Relaxed crystal structures

BaGdB4C4 (P4/mbm), relaxed in r2SCAN:
{"group": "P4/mbm", "cell": {"a": 5.378, "c": 8.187}, "sites": [["Gd", "2a", 0, 0, 0], ["Ba", "2b", 0, 0, 0.5], ["B", "8k", 0.3614, 0.8614, 0.219], ["C", "8k", 0.1605, 0.6605, 0.2175]]}

BaGdB3C3 (Cmce), relaxed in r2SCAN:
{"group": "Cmce", "cell": {"a": 31.809, "b": 5.375, "c": 5.376}, "sites": [["Gd", "8d", 0.0582, 0, 0], ["Ba", "8d", 0.1829, 0, 0], ["B", "8f", 0, 0.3628, 0.8627], ["C", "8f", 0, 0.1616, 0.6617], ["B", "16g", 0.1142, 0.3622, 0.8622], ["C", "16g", 0.1137, 0.1611, 0.661]]}

BaGdB3C3F (Cmce), relaxed in r2SCAN:
{"group": "Cmce", "cell": {"a": 30.828, "b": 5.358, "c": 5.358}, "sites": [["Gd", "8d", 0.0608, 0, 0], ["Ba", "8d", 0.1918, 0, 0], ["F", "8d", 0.2205, 0.5, 0], ["B", "8f", 0, 0.3628, 0.8628], ["C", "8f", 0, 0.1616, 0.6616], ["B", "16g", 0.1173, 0.3623, 0.8623], ["C", "16g", 0.1171, 0.161, 0.661]]}

BaGdCo3B3F (P4/nmm), relaxed in r2SCAN:
{"group": "P4/nmm", "origin": 2, "cell": {"a": 3.583, "c": 19.024}, "sites": [["Co", "2a", 0.75, 0.25, 0], ["Co", "4f", 0.75, 0.25, 0.2481], ["B", "2c", 0.25, 0.25, 0.0456], ["B", "2c", 0.25, 0.25, 0.2035], ["B", "2c", 0.25, 0.25, 0.7126], ["Gd", "2c", 0.25, 0.25, 0.8751], ["Ba", "2c", 0.25, 0.25, 0.4005], ["F", "2c", 0.25, 0.25, 0.5456]]}

BaGdFe3B3F (P4/nmm), relaxed in r2SCAN:
{"group": "P4/nmm", "origin": 2, "cell": {"a": 3.651, "c": 18.977}, "sites": [["Fe", "2a", 0.75, 0.25, 0], ["Fe", "4f", 0.75, 0.25, 0.25], ["B", "2c", 0.25, 0.25, 0.0424], ["B", "2c", 0.25, 0.25, 0.2081], ["B", "2c", 0.25, 0.25, 0.7128], ["Gd", "2c", 0.25, 0.25, 0.8743], ["Ba", "2c", 0.25, 0.25, 0.4016], ["F", "2c", 0.25, 0.25, 0.547]]}

Ba2Gd2Co6B6Br (I4/mmm), relaxed in r2SCAN:
{"group": "I4/mmm", "cell": {"a": 3.587, "c": 39.377}, "sites": [["Br", "2b", 0, 0, 0.5], ["Ba", "4e", 0, 0, 0.0609], ["Gd", "4e", 0, 0, 0.3102], ["Co", "4d", 0, 0.5, 0.25], ["Co", "8g", 0, 0.5, 0.1302], ["B", "4e", 0, 0, 0.3907], ["B", "4e", 0, 0, 0.1517], ["B", "4e", 0, 0, 0.2279]]}

Ba2Gd2Co6Si6I (I4/mmm), relaxed in r2SCAN:
{"group": "I4/mmm", "cell": {"a": 3.899, "c": 41.461}, "sites": [["I", "2b", 0, 0, 0.5], ["Ba", "4e", 0, 0, 0.0623], ["Gd", "4e", 0, 0, 0.3077], ["Co", "4d", 0, 0.5, 0.25], ["Co", "8g", 0, 0.5, 0.1332], ["Si", "4e", 0, 0, 0.3938], ["Si", "4e", 0, 0, 0.1607], ["Si", "4e", 0, 0, 0.2218]]}

Ba2Gd2W6Si6C3I (P4/mmm), relaxed in r2SCAN:
{"group": "P4/mmm", "cell": {"a": 4.194, "c": 21.997}, "sites": [["I", "1d", 0.5, 0.5, 0.5], ["Ba", "2g", 0, 0, 0.3829], ["Gd", "2g", 0, 0, 0.1216], ["W", "2f", 0, 0.5, 0], ["W", "4i", 0, 0.5, 0.2417], ["C", "1a", 0, 0, 0], ["C", "2g", 0, 0, 0.2524], ["Si", "2h", 0.5, 0.5, 0.0682], ["Si", "2h", 0.5, 0.5, 0.1757], ["Si", "2h", 0.5, 0.5, 0.3118]]}

Ba2Gd2Co6B6Br (Amm2), relaxed in r2SCAN:
{"group": "Amm2", "cell": {"a": 3.587, "b": 3.592, "c": 40.045}, "sites": [["Ba", "2a", 0, 0, 0.0637], ["Ba", "2b", 0.5, 0, 0.9359], ["Gd", "2a", 0, 0, 0.3086], ["Gd", "2b", 0.5, 0, 0.6901], ["Co", "2a", 0, 0, 0.6317], ["Co", "2a", 0, 0, 0.7494], ["Co", "2a", 0, 0, 0.8672], ["Co", "2b", 0.5, 0, 0.1315], ["Co", "2b", 0.5, 0, 0.2494], ["Co", "2b", 0.5, 0, 0.3672], ["B", "2a", 0, 0, 0.1526], ["B", "2a", 0, 0, 0.2278], ["B", "2a", 0, 0, 0.3875], ["B", "2b", 0.5, 0, 0.6109], ["B", "2b", 0.5, 0, 0.7711], ["B", "2b", 0.5, 0, 0.8461], ["Br", "2a", 0, 0, 0.4927]]}

Ba2Gd2Co6B6Br (P4/nmm), relaxed in r2SCAN:
{"group": "P4/nmm", "origin": 2, "cell": {"a": 3.6, "c": 41.472}, "sites": [["Br", "2c", 0.25, 0.25, 0.039], ["Ba", "2c", 0.25, 0.25, 0.9149], ["Ba", "2c", 0.25, 0.25, 0.449], ["Gd", "2c", 0.25, 0.25, 0.2111], ["Gd", "2c", 0.25, 0.25, 0.6745], ["Co", "4f", 0.75, 0.25, 0.155], ["Co", "4f", 0.75, 0.25, 0.2682], ["Co", "4f", 0.75, 0.25, 0.3816], ["B", "2c", 0.25, 0.25, 0.1365], ["B", "2c", 0.25, 0.25, 0.8249], ["B", "2c", 0.25, 0.25, 0.7526], ["B", "2c", 0.25, 0.25, 0.2889], ["B", "2c", 0.25, 0.25, 0.3615], ["B", "2c", 0.25, 0.25, 0.5992]]}
